Relaxed surfaces of NaN3Ga3H (P3m1)

Miller indices refer to the conventional cell with roughly a = 3.2 Å, c = 31.8 Å. A slab's termination, or an adsorbate's site, needn't be the most stable one. Unless it was free, the lattice is the bulk crystal's, which may come from another functional.

A (0001) slab (18 Ga, 6 H, 18 N and 6 Na atoms), relaxed in r2SCAN with the first 36 atoms held:
48
Lattice="3.1904 0 0 0 5.5259 0 0 0 46.4849" pbc="T T F"
N 1.595 0.921 11.702
N 0 3.684 11.702
Ga 0 1.842 12.291
Ga 1.595 4.605 12.291
H 0 1.842 13.941
H 1.595 4.605 13.941
Na 0 0 15.384
Na 1.595 2.763 15.384
N 1.595 0.921 17.021
N 0 3.684 17.021
Ga 0 1.842 17.685
Ga 1.595 4.605 17.685
N 0 1.842 19.677
N 1.595 4.605 19.677
Ga 1.595 0.921 20.259
Ga 0 3.684 20.259
N 1.595 0.921 22.255
N 0 3.684 22.255
Ga 0 1.842 22.84
Ga 1.595 4.605 22.84
N 0 1.842 24.834
N 1.595 4.605 24.834
Ga 1.595 0.921 25.427
Ga 0 3.684 25.427
H 1.595 0.921 27.077
H 0 3.684 27.077
Na 0 0 28.519
Na 1.595 2.763 28.519
N 0 1.842 30.157
N 1.595 4.605 30.157
Ga 1.595 0.921 30.821
Ga 0 3.684 30.821
N 1.595 0.921 32.813
N 0 3.684 32.813
Ga 0 1.842 33.394
Ga 1.595 4.605 33.394
Na 0 0.042 7.572
N 0 1.818 9.106
N 1.595 4.63 9.054
Ga 0 3.653 9.648
Ga 1.595 0.95 9.736
N 0 1.838 35.391
N 1.595 4.609 35.394
Ga 1.595 0.919 36.016
Ga 0 3.685 35.952
H 1.595 0.908 37.649
H 0 3.694 37.626
Na 1.595 2.785 38.691

A (11-20) slab (63 Ga, 21 H, 63 N and 21 Na atoms), relaxed in r2SCAN with the first 72 atoms held:
168
Lattice="5.5259 0 0 0 31.6649 0 0 0 24.3912" pbc="T T F"
N 1.842 1.621 10.6
Ga 3.684 2.285 10.6
N 3.684 4.277 10.6
Ga 1.842 4.858 10.6
N 1.842 6.853 10.6
Ga 3.684 7.446 10.6
H 3.684 9.096 10.6
Na 0 10.539 10.6
N 1.842 12.177 10.6
Ga 3.684 12.841 10.6
N 3.684 14.831 10.6
Ga 1.842 15.42 10.6
H 1.842 17.07 10.6
Na 0 18.513 10.6
N 3.684 20.15 10.6
Ga 1.842 20.814 10.6
N 1.842 22.806 10.6
Ga 3.684 23.388 10.6
N 3.684 25.384 10.6
Ga 1.842 25.969 10.6
N 1.842 27.963 10.6
Ga 3.684 28.556 10.6
H 3.684 30.206 10.6
Na 0 31.648 10.6
N 4.605 1.621 12.196
Ga 0.921 2.285 12.196
N 0.921 4.277 12.196
Ga 4.605 4.858 12.196
N 4.605 6.853 12.196
Ga 0.921 7.446 12.196
H 0.921 9.096 12.196
Na 2.763 10.539 12.196
N 4.605 12.177 12.196
Ga 0.921 12.841 12.196
N 0.921 14.831 12.196
Ga 4.605 15.42 12.196
H 4.605 17.07 12.196
Na 2.763 18.513 12.196
N 0.921 20.15 12.196
Ga 4.605 20.814 12.196
N 4.605 22.806 12.196
Ga 0.921 23.388 12.196
N 0.921 25.384 12.196
Ga 4.605 25.969 12.196
N 4.605 27.963 12.196
Ga 0.921 28.556 12.196
H 0.921 30.206 12.196
Na 2.763 31.648 12.196
N 1.842 1.621 13.791
Ga 3.684 2.285 13.791
N 3.684 4.277 13.791
Ga 1.842 4.858 13.791
N 1.842 6.853 13.791
Ga 3.684 7.446 13.791
H 3.684 9.096 13.791
Na 0 10.539 13.791
N 1.842 12.177 13.791
Ga 3.684 12.841 13.791
N 3.684 14.831 13.791
Ga 1.842 15.42 13.791
H 1.842 17.07 13.791
Na 0 18.513 13.791
N 3.684 20.15 13.791
Ga 1.842 20.814 13.791
N 1.842 22.806 13.791
Ga 3.684 23.388 13.791
N 3.684 25.384 13.791
Ga 1.842 25.969 13.791
N 1.842 27.963 13.791
Ga 3.684 28.556 13.791
H 3.684 30.206 13.791
Na 0 31.648 13.791
H 1.022 15.58 6.123
H 4.221 29.714 6.648
H 4.119 8.775 6.793
Na 0.231 11.066 6.826
Na 0.179 0.184 6.912
Na 5.31 18.667 6.926
Ga 1.74 14.797 7.262
N 1.861 1.553 7.431
N 3.694 4.275 7.399
N 1.876 6.855 7.427
N 1.805 12.635 7.38
N 3.654 14.902 7.447
N 3.661 20.052 7.436
N 1.845 22.78 7.393
N 3.699 25.385 7.396
N 1.879 27.956 7.432
Ga 3.606 7.467 7.519
Ga 3.63 28.514 7.477
Ga 2.014 5.001 7.645
Ga 3.517 23.526 7.615
Ga 2.012 26.102 7.64
Ga 3.445 2.427 7.665
Ga 3.602 13.085 7.729
Ga 2.084 20.936 7.666
Na 2.736 10.609 8.86
Na 2.729 18.441 8.924
Na 2.785 31.618 8.921
N 4.615 1.608 8.966
Ga 0.927 2.239 8.953
N 0.908 4.264 8.996
Ga 4.618 4.855 8.97
N 4.639 6.874 8.993
Ga 0.948 7.493 8.971
H 0.968 9.138 8.954
N 4.627 12.086 8.974
N 0.857 14.861 9.04
Ga 4.576 15.529 8.966
H 4.617 17.155 9.011
N 0.907 20.131 8.968
Ga 4.594 20.759 8.951
N 4.614 22.794 8.988
Ga 0.916 23.363 8.954
N 0.909 25.37 8.994
Ga 4.615 25.964 8.977
N 4.635 27.974 8.996
Ga 0.945 28.594 8.971
H 0.923 30.231 8.97
Ga 0.882 12.903 9.081
Ga 0.882 12.903 15.311
N 4.615 1.608 15.425
Ga 0.927 2.239 15.438
N 0.908 4.264 15.395
Ga 4.618 4.855 15.421
N 4.639 6.874 15.398
Ga 0.948 7.493 15.42
H 0.968 9.138 15.437
N 4.627 12.086 15.417
N 0.857 14.861 15.351
Ga 4.576 15.529 15.425
H 4.617 17.155 15.38
N 0.907 20.131 15.423
Ga 4.594 20.759 15.44
N 4.614 22.794 15.403
Ga 0.916 23.363 15.437
N 0.909 25.37 15.397
Ga 4.615 25.964 15.415
N 4.635 27.974 15.395
Ga 0.945 28.594 15.42
H 0.923 30.231 15.421
Na 2.736 10.609 15.531
Na 2.729 18.441 15.467
Na 2.785 31.618 15.47
Ga 3.445 2.427 16.726
Ga 2.014 5.001 16.746
Ga 3.602 13.085 16.663
Ga 2.084 20.936 16.725
Ga 3.517 23.526 16.776
Ga 2.012 26.102 16.751
Ga 3.606 7.467 16.872
N 3.654 14.902 16.945
Ga 3.63 28.514 16.914
N 1.861 1.553 16.961
N 3.694 4.275 16.992
N 1.876 6.855 16.964
N 1.805 12.635 17.011
N 3.661 20.052 16.955
N 1.845 22.78 16.998
N 3.699 25.385 16.995
N 1.879 27.956 16.959
Ga 1.74 14.797 17.129
Na 0.179 0.184 17.479
Na 5.31 18.667 17.465
H 4.119 8.775 17.598
Na 0.231 11.066 17.565
H 4.221 29.714 17.744
H 1.022 15.58 18.268

A (0001) slab (9 Ga, 3 H, 9 N and 3 Na atoms), relaxed in r2SCAN with the first 18 atoms held:
24
Lattice="3.1904 0 0 -1.5952 2.763 0 0 0 45.0421" pbc="T T F"
N 1.595 0.921 11.704
Ga 0 1.842 12.285
N 0 1.842 14.28
Ga 1.595 0.921 14.873
H 1.595 0.921 16.522
Na 0 0 17.966
N 0 1.842 19.603
Ga 1.595 0.921 20.267
N 1.595 0.921 22.258
Ga 0 1.842 22.847
H 0 1.842 24.497
Na 0 0 25.939
N 1.595 0.921 27.577
Ga 0 1.842 28.241
N 0 1.842 30.233
Ga 1.595 0.921 30.814
N 1.595 0.921 32.81
Ga 0 1.842 33.395
Na 0 0 7.406
N 0 1.842 9.044
Ga 1.595 0.921 9.716
N 0 1.842 35.332
Ga 1.595 0.921 36.07
H 1.595 0.921 37.613

A (10-10) slab (36 Ga, 12 H, 36 N and 12 Na atoms), relaxed in r2SCAN with the first 37 atoms held:
96
Lattice="3.1904 0 0 0 31.6649 0 0 0 27.7138" pbc="T T F"
Na 0 10.539 12.015
Na 0 18.513 12.015
Na 0 31.648 12.015
N 1.595 1.621 12.936
Ga 1.595 4.858 12.936
N 1.595 6.853 12.936
N 1.595 12.177 12.936
Ga 1.595 15.42 12.936
H 1.595 17.07 12.936
Ga 1.595 20.814 12.936
N 1.595 22.806 12.936
Ga 1.595 25.969 12.936
N 1.595 27.963 12.936
Ga 0 2.285 13.857
N 0 4.277 13.857
Ga 0 7.446 13.857
H 0 9.096 13.857
Ga 0 12.841 13.857
N 0 14.831 13.857
N 0 20.15 13.857
Ga 0 23.388 13.857
N 0 25.384 13.857
Ga 0 28.556 13.857
H 0 30.206 13.857
Na 1.595 10.539 14.778
Na 1.595 18.513 14.778
Na 1.595 31.648 14.778
N 0 1.621 15.699
Ga 0 4.858 15.699
N 0 6.853 15.699
N 0 12.177 15.699
Ga 0 15.42 15.699
H 0 17.07 15.699
Ga 0 20.814 15.699
N 0 22.806 15.699
Ga 0 25.969 15.699
N 0 27.963 15.699
N 1.595 22.692 7.485
N 1.595 27.968 7.511
Ga 1.595 26.172 7.728
Ga 1.595 20.887 7.762
Ga 0 23.34 8.245
Ga 0 28.661 8.235
N 0 19.984 8.331
N 0 25.321 8.327
H 0 30.275 8.365
H 0 15.966 8.799
Na 1.595 18.165 8.773
Na 1.595 0.255 8.94
Ga 0 14.93 10.042
N 0 1.53 10.2
N 0 12.958 10.167
Ga 0 20.758 10.221
N 0 22.748 10.186
Ga 0 26.018 10.215
N 0 27.971 10.196
N 0 6.876 10.263
Ga 0 5.078 10.473
Ga 1.595 2.219 11
Ga 1.595 7.55 11.005
N 1.595 4.221 11.057
Ga 1.595 12.946 11.13
N 1.595 15.089 11.09
N 1.595 20.09 11.097
Ga 1.595 23.369 11.053
N 1.595 25.358 11.1
Ga 1.595 28.602 11.054
H 1.595 9.162 11.194
H 1.595 30.218 11.153
Ga 1.595 23.592 16.378
Ga 1.595 12.909 16.537
Ga 1.595 2.325 16.559
N 1.595 4.282 16.625
Ga 1.595 7.445 16.6
H 1.595 9.104 16.615
N 1.595 14.837 16.62
N 1.595 20.228 16.572
N 1.595 25.516 16.64
Ga 1.595 27.936 16.751
Na 0 10.518 17.45
Na 0 18.884 17.772
Na 0 0 17.882
H 1.595 28.643 18.148
H 1.595 17.189 18.413
N 1.595 1.608 18.502
Ga 1.595 4.922 18.529
N 1.595 6.902 18.481
N 1.595 12.116 18.538
Ga 1.595 15.575 18.524
Ga 0 13.101 19.01
Ga 0 2.517 19.076
N 0 4.319 19.343
H 0 9.19 19.254
N 0 14.885 19.285
Ga 0 7.462 19.447
Na 1.595 10.296 20.121
